Tetragonal CuCd2AlSe4 from first principles

This crystal was modelled from CuZn2AlSe4 (I-42m; itself a constructed crystal) by replacing Zn by Cd.

Our DFT code relaxed the cell in r2SCAN, with our DFT code's soft PAW datasets, plane waves to 500 eV, Gaussian smearing of 0.02 eV. That geometry also served for the hybrid HSE06 (VASP). A copy was also relaxed with PBEsol (our DFT code).

Computing times, on virtual CPUs of a shared AMD EPYC server
Method | k-points | One run
r2SCAN (our DFT code) | 6×6×6 | 90 s on 1 CPU
PBEsol (our DFT code) | 6×6×6 | 46 s on 1 CPU
MS0 (VASP) | 6×6×6 | not given
HSE06 (VASP) | 4×4×4 | not given
One run is the wall time to compute the 8-atom cell from scratch, at fixed geometry with those k-points, plus any analysis of its bands, orbitals and charges, which differs between methods.

For the thermal conductivity, force constants were fitted to randomly displaced supercells, with k-meshes of their own, for the phonons' Boltzmann equation with three-phonon, four-phonon and isotope scattering. The crystal is perfect, ordered and at its 0 K volume, and conduction and scattering by electrons are left out. With r2SCAN or PBEsol, half of about 90 measured crystals came within a fifth and nine in ten within a factor of 2, not counting the softest and most anharmonic, for which no value is given. Heat that tunnels between modes is added, by Wigner's formula. A learned potential lacks long-range dipole forces, and is typically 10 to 25% from DFT.

Property | r2SCAN | HSE06 | PBEsol
Band gap (eV) | 0.94 | 1.76 | 0.51
Formation energy (eV/atom) | −0.745 | n/a | −0.572
Volume per atom (Å³) | 25.02 | n/a | 24.50
Mean lattice thermal conductivity at 300 K (W/(m K)) | 3.53 | n/a | 4.07

In r2SCAN the gap is direct; the valence edge is mainly Cu d and Se p; the conduction edge is mainly Cd s and Se s.

At 0 K, r2SCAN finds no imaginary vibration at the zone centre.

The crystal is tetragonal (I-42m). Its primitive cell in extended XYZ format, in Å:
8
Lattice="-2.9152 2.9152 5.8892 2.9152 -2.9152 5.8892 2.9152 2.9152 -5.8892" pbc="T T T"
Al 0 0 5.889
Cu 0 0 0
Cd 2.915 0 2.945
Cd 0 2.915 2.945
Se 1.44 -1.44 4.597
Se 1.475 1.475 1.293
Se -1.44 1.44 4.597
Se 1.44 1.44 7.182